Relaxed surfaces of Cr2Mn7Si2B9 (Cmcm)

Miller indices refer to the conventional cell with roughly a = 3.0 Å, b = 79.6 Å, c = 2.9 Å. A slab's termination, or an adsorbate's site, needn't be the most stable one. Unless it was free, the lattice is the bulk crystal's, which may come from another functional.

A (010) slab (36 B, 8 Cr, 28 Mn and 8 Si atoms, net moment 1.7 μB), relaxed in r2SCAN with the first 64 atoms held:
80
Lattice="4.232 0 0 0.1047 4.2307 0 0 0 53.6694" pbc="T T F"
Cr 3.716 0.529 12.196
Cr 1.652 2.644 12.196
Si 1.6 0.529 13.495
Si 3.768 2.644 13.495
Mn 3.716 0.529 14.951
Mn 1.652 2.644 14.951
B 1.6 0.529 15.585
B 3.768 2.644 15.585
B 0.568 1.587 16.567
B 2.737 3.702 16.567
Mn 2.684 1.587 17.162
Mn 0.621 3.702 17.162
Mn 0.568 1.587 18.775
Mn 2.737 3.702 18.775
B 2.684 1.587 19.362
B 0.621 3.702 19.362
B 3.716 0.529 20.376
B 1.652 2.644 20.376
Mn 1.6 0.529 20.96
Mn 3.768 2.644 20.96
Mn 3.716 0.529 22.564
Mn 1.652 2.644 22.564
B 1.6 0.529 23.152
B 3.768 2.644 23.152
B 0.568 1.587 24.169
B 2.737 3.702 24.169
Mn 2.684 1.587 24.752
Mn 0.621 3.702 24.752
Mn 0.568 1.587 26.367
Mn 2.737 3.702 26.367
B 2.684 1.587 26.932
B 0.621 3.702 26.932
B 3.716 0.529 27.878
B 1.652 2.644 27.878
Cr 1.6 0.529 28.688
Cr 3.768 2.644 28.688
B 3.716 0.529 29.585
B 1.652 2.644 29.585
B 2.684 1.587 30.439
B 0.621 3.702 30.439
Cr 0.568 1.587 31.336
Cr 2.737 3.702 31.336
B 2.684 1.587 32.146
B 0.621 3.702 32.146
B 3.716 0.529 33.092
B 1.652 2.644 33.092
Mn 1.6 0.529 33.657
Mn 3.768 2.644 33.657
Mn 3.716 0.529 35.272
Mn 1.652 2.644 35.272
B 1.6 0.529 35.855
B 3.768 2.644 35.855
B 0.568 1.587 36.872
B 2.737 3.702 36.872
Mn 2.684 1.587 37.46
Mn 0.621 3.702 37.46
Mn 0.568 1.587 39.064
Mn 2.737 3.702 39.064
B 2.684 1.587 39.648
B 0.621 3.702 39.648
B 3.716 0.529 40.662
B 1.652 2.644 40.662
Mn 1.6 0.529 41.249
Mn 3.768 2.644 41.249
Si 3.714 0.527 7.279
Cr 1.598 0.528 8.475
Cr 3.767 2.643 8.475
Si 1.652 2.643 9.569
Si 3.715 0.528 9.685
Si 1.6 0.529 10.996
Si 3.768 2.644 10.996
Mn 3.718 0.531 42.867
Mn 1.651 2.643 42.867
B 1.594 0.536 43.447
B 3.775 2.638 43.447
B 0.569 1.587 44.449
B 2.737 3.702 44.39
Mn 2.685 1.587 45.126
Mn 0.621 3.702 45.126
Si 2.737 3.702 46.472

A (010) slab (18 B, 4 Cr, 14 Mn and 4 Si atoms, net moment 0.6 μB), relaxed in r2SCAN:
40
Lattice="2.9552 0 0 0 3.0292 0 0 0 52.3012" pbc="T T F"
Si 0.739 0 7.196
Cr 2.216 1.515 8.353
Si 0.739 0 9.672
Mn 2.216 1.515 11.1
B 0.739 0 11.751
B 2.216 0 12.718
Mn 0.739 1.515 13.313
Mn 2.216 0 14.923
B 0.739 1.515 15.511
B 2.216 1.515 16.523
Mn 0.739 0 17.107
Mn 2.216 1.515 18.71
B 0.739 0 19.297
B 2.216 0 20.314
Mn 0.739 1.515 20.896
Mn 2.216 0 22.51
B 0.739 1.515 23.074
B 2.216 1.515 24.019
Cr 0.739 0 24.828
B 2.216 1.515 25.724
B 0.739 1.515 26.577
Cr 2.216 0 27.473
B 0.739 1.515 28.282
B 2.216 1.515 29.228
Mn 0.739 0 29.791
Mn 2.216 1.515 31.405
B 0.739 0 31.987
B 2.216 0 33.004
Mn 0.739 1.515 33.591
Mn 2.216 0 35.194
B 0.739 1.515 35.778
B 2.216 1.515 36.791
Mn 0.739 0 37.378
Mn 2.216 1.515 38.989
B 0.739 0 39.583
B 2.216 0 40.551
Mn 0.739 1.515 41.201
Si 2.216 0 42.629
Cr 0.739 1.515 43.948
Si 2.216 0 45.105
